Relaxed surfaces of Y17N21Zr2 (Pmmm)

Miller indices refer to the conventional cell with roughly a = 3.4 Å, b = 6.8 Å, c = 50.0 Å. A slab's termination, or an adsorbate's site, needn't be the most stable one. Unless it was free, the lattice is the bulk crystal's, which may come from another functional.

A (001) slab (42 N, 34 Y and 4 Zr atoms), relaxed in r2SCAN with the first 64 atoms held:
80
Lattice="3.4168 0 0 0 6.8474 0 0 0 62.8631" pbc="T T F"
Y 1.708 1.71 13.753
N 0 3.424 13.819
Y 1.708 5.138 13.753
N 0 0 13.95
Zr 0 0 16.161
N 1.708 1.61 16.206
Y 0 3.424 16.171
N 1.708 5.238 16.206
N 0 0 18.516
Y 1.708 1.711 18.595
Y 1.708 5.137 18.595
N 0 3.424 18.677
Y 0 0 21.007
N 1.708 1.814 20.991
Zr 0 3.424 21.016
N 1.708 5.033 20.991
N 0 3.424 23.262
N 0 0 23.371
Y 1.708 1.714 23.416
Y 1.708 5.134 23.416
N 1.708 1.72 25.829
N 1.708 5.128 25.829
Y 0 0 25.872
Y 0 3.424 25.888
N 0 0 28.298
Y 1.708 1.71 28.328
N 0 3.424 28.291
Y 1.708 5.137 28.328
Y 0 0 30.781
N 1.708 1.713 30.765
Y 0 3.424 30.78
N 1.708 5.135 30.765
N 0 0 33.233
Y 1.708 1.712 33.233
N 0 3.424 33.233
Y 1.708 5.135 33.233
Y 0 0 35.686
N 1.708 1.713 35.701
Y 0 3.424 35.686
N 1.708 5.135 35.701
Y 1.708 1.71 38.139
Y 1.708 5.137 38.139
N 0 0 38.169
N 0 3.424 38.176
Y 0 0 40.595
N 1.708 1.72 40.637
Y 0 3.424 40.578
N 1.708 5.128 40.637
N 0 0 43.096
Y 1.708 1.714 43.051
Y 1.708 5.134 43.051
N 0 3.424 43.205
Y 0 0 45.459
N 1.708 1.814 45.476
Zr 0 3.424 45.451
N 1.708 5.033 45.476
N 0 3.424 47.789
Y 1.708 1.711 47.871
Y 1.708 5.137 47.871
N 0 0 47.951
Zr 0 0 50.306
N 1.708 1.61 50.26
Y 0 3.424 50.296
N 1.708 5.238 50.26
N 0 0 7.624
N 0 3.424 7.622
N 0 0 8.728
N 0 3.424 8.725
Y 0 0 11.291
Y 0 3.424 11.321
N 1.708 1.699 11.43
N 1.708 5.148 11.43
N 0 0 52.61
Y 1.708 1.71 52.681
N 0 3.424 52.702
Y 1.708 5.137 52.681
N 1.708 1.702 55.041
N 1.708 5.145 55.041
Y 0 0 55.073
Y 0 3.424 55.078

A (110) slab (168 N, 136 Y and 16 Zr atoms), relaxed in r2SCAN with the first 120 atoms held:
320
Lattice="7.6526 0 0 0 50.0457 0 0 0 26.8107" pbc="T T F"
N 6.804 17.027 11.426
N 6.804 33.019 11.426
Y 6.896 0 11.472
N 6.897 2.468 11.472
Y 6.894 4.905 11.471
N 6.903 7.404 11.475
Y 6.898 9.817 11.473
N 6.987 12.243 11.517
Y 6.895 14.638 11.471
Y 6.894 19.481 11.471
N 6.885 21.788 11.466
N 6.885 28.258 11.466
Y 6.894 30.565 11.471
Y 6.895 35.408 11.471
N 6.987 37.803 11.517
Y 6.898 40.228 11.473
N 6.903 42.642 11.475
Y 6.894 45.14 11.471
N 6.897 47.578 11.472
N 4.601 0 12.236
Y 4.601 2.453 12.236
N 4.601 4.935 12.236
Y 4.601 7.361 12.236
N 4.601 9.862 12.236
Y 4.601 12.226 12.236
N 4.601 14.717 12.236
Zr 4.601 17.073 12.236
N 4.601 19.283 12.236
Y 4.601 21.98 12.236
N 4.601 24.462 12.236
N 4.601 25.583 12.236
Y 4.601 28.066 12.236
N 4.601 30.763 12.236
Zr 4.601 32.973 12.236
N 4.601 35.328 12.236
Y 4.601 37.82 12.236
N 4.601 40.183 12.236
Y 4.601 42.684 12.236
N 4.601 45.111 12.236
Y 4.601 47.593 12.236
Y 2.307 0 13
N 2.306 2.468 13
Y 2.308 4.905 13.001
N 2.3 7.404 12.997
Y 2.305 9.817 13
N 2.215 12.243 12.955
Y 2.308 14.638 13.001
N 2.398 17.027 13.046
Y 2.309 19.481 13.001
N 2.318 21.788 13.006
N 2.318 28.258 13.006
Y 2.309 30.565 13.001
N 2.398 33.019 13.046
Y 2.308 35.408 13.001
N 2.215 37.803 12.955
Y 2.305 40.228 13
N 2.3 42.642 12.997
Y 2.308 45.14 13.001
N 2.306 47.578 13
N 0.012 0 13.765
Y 0.012 2.453 13.765
N 0.012 4.942 13.765
Y 0.012 7.345 13.765
N 0.012 9.972 13.765
Zr 0.012 12.217 13.765
N 0.012 14.556 13.765
Y 0.012 17.062 13.765
N 0.012 19.414 13.765
Y 0.012 21.943 13.765
N 0.012 24.463 13.765
N 0.012 25.582 13.765
Y 0.012 28.103 13.765
N 0.012 30.632 13.765
Y 0.012 32.983 13.765
N 0.012 35.49 13.765
Zr 0.012 37.829 13.765
N 0.012 40.074 13.765
Y 0.012 42.701 13.765
N 0.012 45.103 13.765
Y 0.012 47.593 13.765
Y 5.371 0 14.529
N 5.371 2.468 14.529
Y 5.369 4.905 14.528
N 5.378 7.404 14.533
Y 5.372 9.817 14.53
Y 5.369 14.638 14.529
N 5.279 17.027 14.483
Y 5.368 19.481 14.528
N 5.359 21.788 14.524
N 5.359 28.258 14.524
Y 5.368 30.565 14.528
N 5.279 33.019 14.483
Y 5.369 35.408 14.529
Y 5.372 40.228 14.53
N 5.378 42.642 14.533
Y 5.369 45.14 14.528
N 5.371 47.578 14.529
N 5.462 12.243 14.575
N 5.462 37.803 14.575
N 3.076 0 15.293
Y 3.076 2.453 15.293
N 3.076 4.935 15.293
Y 3.076 7.361 15.293
N 3.076 9.862 15.293
Y 3.076 12.226 15.293
N 3.076 14.717 15.293
Zr 3.076 17.073 15.293
N 3.076 19.283 15.293
Y 3.076 21.98 15.293
N 3.076 24.462 15.293
N 3.076 25.583 15.293
Y 3.076 28.066 15.293
N 3.076 30.763 15.293
Zr 3.076 32.973 15.293
N 3.076 35.328 15.293
Y 3.076 37.82 15.293
N 3.076 40.183 15.293
Y 3.076 42.684 15.293
N 3.076 45.111 15.293
Y 3.076 47.593 15.293
N 3.351 24.456 7.358
N 3.351 25.59 7.358
Y 2.842 2.43 7.634
Y 2.852 7.252 7.632
Y 2.852 42.793 7.632
Y 2.842 47.616 7.634
N 2.844 0 7.687
N 2.844 4.973 7.688
N 2.856 10.147 7.707
N 2.85 14.453 7.737
Y 2.865 17.109 7.713
N 2.843 19.416 7.747
N 2.843 30.63 7.747
Y 2.865 32.936 7.713
N 2.85 35.593 7.737
N 2.856 39.899 7.707
N 2.844 45.073 7.688
Y 2.839 21.802 7.816
Y 2.839 28.243 7.816
Zr 2.78 12.256 7.926
Zr 2.78 37.79 7.926
Y 0.734 0 8.459
N 0.789 2.46 8.462
Y 0.73 4.89 8.466
N 0.807 7.385 8.461
Y 0.758 9.807 8.479
Y 0.728 14.661 8.494
Y 0.696 19.462 8.513
Y 0.696 30.584 8.513
Y 0.728 35.385 8.494
Y 0.758 40.239 8.479
N 0.807 42.661 8.461
Y 0.73 45.156 8.466
N 0.789 47.585 8.462
N 0.824 12.242 8.622
N 0.742 17.019 8.553
N 0.803 21.762 8.613
N 0.803 28.284 8.613
N 0.742 33.027 8.553
N 0.824 37.804 8.622
N 5.822 24.449 8.962
N 5.822 25.597 8.962
Y 6.211 2.445 9.236
Y 6.218 7.353 9.237
N 6.197 9.869 9.247
N 6.197 40.177 9.247
Y 6.218 42.693 9.237
Y 6.211 47.601 9.236
N 6.2 0 9.272
N 6.199 4.938 9.269
Y 6.214 12.209 9.255
N 6.183 14.748 9.256
N 6.184 19.188 9.27
Y 6.25 22.097 9.328
Y 6.25 27.949 9.328
N 6.184 30.858 9.27
N 6.183 35.298 9.256
Y 6.214 37.836 9.255
N 6.199 45.107 9.269
Zr 6.241 17.052 9.388
Zr 6.241 32.994 9.388
Y 3.876 0 9.747
N 3.846 2.461 9.704
N 3.842 7.381 9.696
N 3.842 42.665 9.696
N 3.846 47.585 9.704
Y 3.882 4.901 9.757
Y 3.878 9.816 9.781
N 3.737 12.242 9.842
Y 3.889 14.651 9.821
Y 3.906 19.449 9.834
N 3.873 21.776 9.804
N 3.873 28.27 9.804
Y 3.906 30.597 9.834
Y 3.889 35.395 9.821
N 3.737 37.804 9.842
Y 3.878 40.23 9.781
Y 3.882 45.145 9.757
N 3.908 17.027 9.858
N 3.908 33.018 9.858
N 1.545 0 10.69
Y 1.571 2.452 10.728
N 1.544 4.922 10.689
Y 1.571 7.353 10.73
N 1.536 9.91 10.697
N 1.526 14.548 10.719
N 1.53 19.427 10.734
N 1.53 30.619 10.734
N 1.526 35.498 10.719
N 1.536 40.135 10.697
Y 1.571 42.692 10.73
N 1.544 45.124 10.689
Y 1.571 47.593 10.728
Zr 1.509 12.231 10.819
Y 1.599 17.061 10.768
Y 1.569 21.932 10.807
Y 1.569 28.113 10.807
Y 1.599 32.985 10.768
Zr 1.509 37.815 10.819
N 1.645 24.462 10.978
N 1.645 25.583 10.978
Y 0.747 0 16.043
Y 0.749 4.904 16.04
Y 0.751 9.803 16.015
N 0.744 12.223 16.024
Y 0.752 14.584 15.983
Y 0.745 19.505 16.011
N 0.806 21.788 16.009
N 0.806 28.258 16.009
Y 0.745 30.541 16.011
Y 0.752 35.461 15.983
N 0.744 37.823 16.024
Y 0.751 40.242 16.015
Y 0.749 45.141 16.04
N 0.776 2.459 16.07
N 0.775 7.374 16.064
N 0.868 17.014 16.071
N 0.868 33.032 16.071
N 0.775 42.672 16.064
N 0.776 47.587 16.07
Y 6.063 17.032 16.904
N 6.114 19.359 16.948
N 6.156 24.467 16.85
N 6.156 25.578 16.85
N 6.114 30.687 16.948
Y 6.063 33.014 16.904
Y 6.093 2.454 17.023
N 6.126 4.922 17.046
Y 6.095 7.349 16.999
N 6.124 9.9 16.999
Zr 6.07 12.204 17.004
N 6.124 14.539 16.97
Y 6.038 21.862 17.021
Y 6.038 28.183 17.021
N 6.124 35.507 16.97
Zr 6.07 37.841 17.004
N 6.124 40.146 16.999
Y 6.095 42.696 16.999
N 6.126 45.124 17.046
Y 6.093 47.591 17.023
N 6.127 0 17.054
N 3.692 16.961 17.394
N 3.743 21.631 17.421
N 3.743 28.415 17.421
N 3.692 33.084 17.394
Y 3.76 0 17.532
N 3.771 2.465 17.491
Y 3.76 4.901 17.53
N 3.78 7.389 17.491
Y 3.769 9.778 17.521
N 3.905 12.225 17.481
Y 3.759 14.638 17.517
Y 3.749 19.432 17.537
Y 3.749 30.614 17.537
Y 3.759 35.407 17.517
N 3.905 37.821 17.481
Y 3.769 40.267 17.521
N 3.78 42.657 17.491
Y 3.76 45.145 17.53
N 3.771 47.581 17.491
Zr 1.499 17.027 18.079
Zr 1.499 33.019 18.079
Y 1.573 12.2 18.23
N 1.561 19.189 18.245
Y 1.543 21.96 18.168
N 1.64 24.461 18.235
N 1.64 25.585 18.235
Y 1.543 28.086 18.168
N 1.561 30.857 18.245
Y 1.573 37.846 18.23
N 1.532 0 18.3
Y 1.583 2.452 18.309
N 1.531 4.92 18.3
Y 1.58 7.349 18.3
N 1.537 9.834 18.294
N 1.549 14.662 18.262
N 1.549 35.384 18.262
N 1.537 40.212 18.294
Y 1.58 42.697 18.3
N 1.531 45.126 18.3
Y 1.583 47.594 18.309
N 7.052 12.222 18.875
N 7.228 16.91 18.915
N 7.193 21.513 18.882
N 7.193 28.532 18.882
N 7.228 33.136 18.915
N 7.052 37.824 18.875
Y 7.131 0 19.132
N 7.126 2.478 19.075
Y 7.128 4.889 19.127
N 7.118 7.423 19.051
Y 7.117 9.775 19.09
Y 7.138 14.625 19.056
Y 7.159 19.382 19.087
Y 7.159 30.663 19.087
Y 7.138 35.421 19.056
Y 7.117 40.27 19.09
N 7.118 42.623 19.051
Y 7.128 45.157 19.127
N 7.126 47.568 19.075

A (110) slab (168 N, 136 Y and 16 Zr atoms), relaxed in r2SCAN with the first 120 atoms held:
320
Lattice="7.6526 0 0 0 50.0457 0 0 0 26.8107" pbc="T T F"
N 3.741 12.243 11.426
N 3.741 37.803 11.426
Y 3.832 0 11.472
N 3.832 2.468 11.471
Y 3.834 4.905 11.472
N 3.825 7.404 11.468
Y 3.831 9.817 11.471
Y 3.833 14.638 11.472
N 3.924 17.027 11.517
Y 3.834 19.481 11.473
N 3.843 21.788 11.477
N 3.843 28.258 11.477
Y 3.834 30.565 11.473
N 3.924 33.019 11.517
Y 3.833 35.408 11.472
Y 3.831 40.228 11.471
N 3.825 42.642 11.468
Y 3.834 45.14 11.472
N 3.832 47.578 11.471
N 1.538 0 12.236
Y 1.538 2.453 12.236
N 1.538 4.942 12.236
Y 1.538 7.345 12.236
N 1.538 9.972 12.236
Zr 1.538 12.217 12.236
N 1.538 14.556 12.236
Y 1.538 17.062 12.236
N 1.538 19.414 12.236
Y 1.538 21.943 12.236
N 1.538 24.463 12.236
N 1.538 25.582 12.236
Y 1.538 28.103 12.236
N 1.538 30.632 12.236
Y 1.538 32.983 12.236
N 1.538 35.49 12.236
Zr 1.538 37.829 12.236
N 1.538 40.074 12.236
Y 1.538 42.701 12.236
N 1.538 45.103 12.236
Y 1.538 47.593 12.236
Y 6.896 0 13
N 6.897 2.468 13.001
Y 6.894 4.905 13
N 6.903 7.404 13.004
Y 6.898 9.817 13.001
N 6.987 12.243 13.046
Y 6.895 14.638 13
N 6.804 17.027 12.955
Y 6.894 19.481 12.999
N 6.885 21.788 12.995
N 6.885 28.258 12.995
Y 6.894 30.565 12.999
N 6.804 33.019 12.955
Y 6.895 35.408 13
N 6.987 37.803 13.046
Y 6.898 40.228 13.001
N 6.903 42.642 13.004
Y 6.894 45.14 13
N 6.897 47.578 13.001
N 4.601 0 13.765
Y 4.601 2.453 13.765
N 4.601 4.935 13.765
Y 4.601 7.361 13.765
N 4.601 9.862 13.765
Y 4.601 12.226 13.765
N 4.601 14.717 13.765
Zr 4.601 17.073 13.765
N 4.601 19.283 13.765
Y 4.601 21.98 13.765
N 4.601 24.462 13.765
N 4.601 25.583 13.765
Y 4.601 28.066 13.765
N 4.601 30.763 13.765
Zr 4.601 32.973 13.765
N 4.601 35.328 13.765
Y 4.601 37.82 13.765
N 4.601 40.183 13.765
Y 4.601 42.684 13.765
N 4.601 45.111 13.765
Y 4.601 47.593 13.765
Y 2.307 0 14.529
N 2.306 2.468 14.529
Y 2.308 4.905 14.53
N 2.3 7.404 14.525
Y 2.305 9.817 14.528
N 2.215 12.243 14.483
Y 2.308 14.638 14.53
Y 2.309 19.481 14.53
N 2.318 21.788 14.534
N 2.318 28.258 14.534
Y 2.309 30.565 14.53
Y 2.308 35.408 14.53
N 2.215 37.803 14.483
Y 2.305 40.228 14.528
N 2.3 42.642 14.525
Y 2.308 45.14 14.53
N 2.306 47.578 14.529
N 2.398 17.027 14.575
N 2.398 33.019 14.575
N 0.012 0 15.293
Y 0.012 2.453 15.293
N 0.012 4.942 15.293
Y 0.012 7.345 15.293
N 0.012 9.972 15.293
Zr 0.012 12.217 15.293
N 0.012 14.556 15.293
Y 0.012 17.062 15.293
N 0.012 19.414 15.293
Y 0.012 21.943 15.293
N 0.012 24.463 15.293
N 0.012 25.582 15.293
Y 0.012 28.103 15.293
N 0.012 30.632 15.293
Y 0.012 32.983 15.293
N 0.012 35.49 15.293
Zr 0.012 37.829 15.293
N 0.012 40.074 15.293
Y 0.012 42.701 15.293
N 0.012 45.103 15.293
Y 0.012 47.593 15.293
N 0.229 24.455 7.41
N 0.229 25.591 7.41
Y 7.43 2.437 7.631
Y 7.425 7.329 7.64
Y 7.425 42.717 7.64
Y 7.43 47.608 7.631
N 7.432 0 7.686
N 7.432 4.97 7.689
N 7.43 9.94 7.705
Y 7.455 12.174 7.691
N 7.445 14.916 7.731
N 7.445 35.13 7.731
Y 7.455 37.871 7.691
N 7.43 40.106 7.705
N 7.432 45.075 7.689
N 7.442 19.272 7.754
Y 7.447 21.809 7.816
Y 7.447 28.237 7.816
N 7.442 30.773 7.754
Zr 7.373 17.063 7.936
Zr 7.373 32.983 7.936
Y 5.323 0 8.456
N 5.375 2.46 8.462
Y 5.328 4.897 8.457
N 5.364 7.385 8.465
Y 5.313 9.815 8.473
N 5.319 12.25 8.541
Y 5.327 14.626 8.495
Y 5.309 19.465 8.524
Y 5.309 30.581 8.524
Y 5.327 35.419 8.495
N 5.319 37.796 8.541
Y 5.313 40.231 8.473
N 5.364 42.66 8.465
Y 5.328 45.148 8.457
N 5.375 47.585 8.462
N 5.421 17.035 8.625
N 5.438 21.749 8.612
N 5.438 28.297 8.612
N 5.421 33.01 8.625
N 2.833 24.454 8.972
N 2.833 25.592 8.972
Y 3.147 2.446 9.235
Y 3.146 7.308 9.236
Y 3.146 42.737 9.236
Y 3.147 47.6 9.235
N 3.137 0 9.273
N 3.135 4.955 9.269
N 3.126 10.037 9.252
N 3.126 14.531 9.255
Y 3.144 17.063 9.258
N 3.123 19.403 9.275
Y 3.19 21.972 9.318
Y 3.19 28.074 9.318
N 3.123 30.643 9.275
Y 3.144 32.983 9.258
N 3.126 35.515 9.255
N 3.126 40.009 9.252
N 3.135 45.091 9.269
Zr 3.184 12.218 9.383
Zr 3.184 37.828 9.383
Y 0.813 0 9.742
N 0.784 2.461 9.703
Y 0.807 4.907 9.745
N 0.791 7.386 9.713
N 0.791 42.659 9.713
Y 0.807 45.139 9.745
N 0.784 47.584 9.703
Y 0.824 9.822 9.773
N 0.856 12.241 9.836
Y 0.825 14.629 9.815
N 0.673 17.035 9.846
N 0.784 21.779 9.792
N 0.784 28.266 9.792
N 0.673 33.011 9.846
Y 0.825 35.416 9.815
N 0.856 37.805 9.836
Y 0.824 40.224 9.773
Y 0.826 19.458 9.863
Y 0.826 30.588 9.863
N 6.134 0 10.691
Y 6.161 2.453 10.725
N 6.133 4.915 10.689
Y 6.157 7.367 10.728
N 6.126 9.819 10.692
N 6.119 14.706 10.713
N 6.117 19.294 10.74
N 6.117 30.752 10.74
N 6.119 35.339 10.713
N 6.126 40.226 10.692
Y 6.157 42.678 10.728
N 6.133 45.131 10.689
Y 6.161 47.592 10.725
Y 6.192 12.222 10.759
Zr 6.096 17.066 10.826
Y 6.158 21.994 10.814
Y 6.158 28.052 10.814
Zr 6.096 32.979 10.826
Y 6.192 37.824 10.759
N 6.23 24.46 11.006
N 6.23 25.586 11.006
Y 5.336 0 16.043
Y 5.334 4.905 16.04
Y 5.339 9.768 16.005
Y 5.337 14.656 15.981
N 5.335 17.008 16.003
Y 5.337 19.472 16.016
N 5.376 21.78 16.001
N 5.376 28.266 16.001
Y 5.337 30.574 16.016
N 5.335 33.037 16.003
Y 5.337 35.39 15.981
Y 5.339 40.278 16.005
Y 5.334 45.141 16.04
N 5.365 2.46 16.073
N 5.375 7.378 16.075
N 5.454 12.22 16.085
N 5.454 37.826 16.085
N 5.375 42.667 16.075
N 5.365 47.586 16.073
Y 3 12.204 16.91
N 3.098 24.467 16.851
N 3.098 25.578 16.851
Y 3 37.841 16.91
Y 3.032 2.454 17.026
Y 3.026 7.361 17.022
N 3.06 9.825 17.011
N 3.061 14.641 16.957
Zr 3.004 17.043 16.984
N 3.052 19.253 16.955
Y 2.979 21.896 16.994
Y 2.979 28.149 16.994
N 3.052 30.793 16.955
Zr 3.004 33.002 16.984
N 3.061 35.405 16.957
N 3.06 40.221 17.011
Y 3.026 42.684 17.022
Y 3.032 47.591 17.026
N 3.064 0 17.059
N 3.064 4.919 17.055
N 3.064 45.126 17.055
N 0.626 12.218 17.414
N 0.699 21.658 17.42
N 0.699 28.388 17.42
N 0.626 37.828 17.414
Y 0.697 0 17.532
N 0.708 2.469 17.491
Y 0.699 4.897 17.531
N 0.706 7.402 17.493
Y 0.69 9.805 17.522
Y 0.702 14.601 17.515
N 0.84 16.942 17.466
Y 0.697 19.465 17.535
Y 0.697 30.58 17.535
N 0.84 33.104 17.466
Y 0.702 35.445 17.515
Y 0.69 40.241 17.522
N 0.706 42.644 17.493
Y 0.699 45.149 17.531
N 0.708 47.577 17.491
Zr 6.086 12.205 18.089
Zr 6.086 37.841 18.089
Y 6.164 17.027 18.221
Y 6.118 21.903 18.174
Y 6.118 28.143 18.174
Y 6.164 33.019 18.221
N 6.124 0 18.301
Y 6.174 2.452 18.31
N 6.126 4.93 18.301
Y 6.175 7.34 18.304
N 6.135 9.937 18.268
N 6.132 14.5 18.258
N 6.148 19.334 18.262
N 6.209 24.464 18.275
N 6.209 25.582 18.275
N 6.148 30.712 18.262
N 6.132 35.546 18.258
N 6.135 40.109 18.268
Y 6.175 42.705 18.304
N 6.126 45.116 18.301
Y 6.174 47.594 18.31
N 3.993 16.904 18.85
N 3.993 33.142 18.85
N 4.168 12.219 18.94
N 4.086 21.525 18.868
N 4.086 28.521 18.868
N 4.168 37.827 18.94
Y 4.062 14.586 19.045
Y 4.062 35.46 19.045
Y 4.07 0 19.135
N 4.068 2.479 19.079
Y 4.068 4.89 19.133
N 4.078 7.429 19.069
Y 4.082 9.805 19.096
Y 4.068 19.405 19.083
Y 4.068 30.641 19.083
Y 4.082 40.24 19.096
N 4.078 42.616 19.069
Y 4.068 45.156 19.133
N 4.068 47.567 19.079
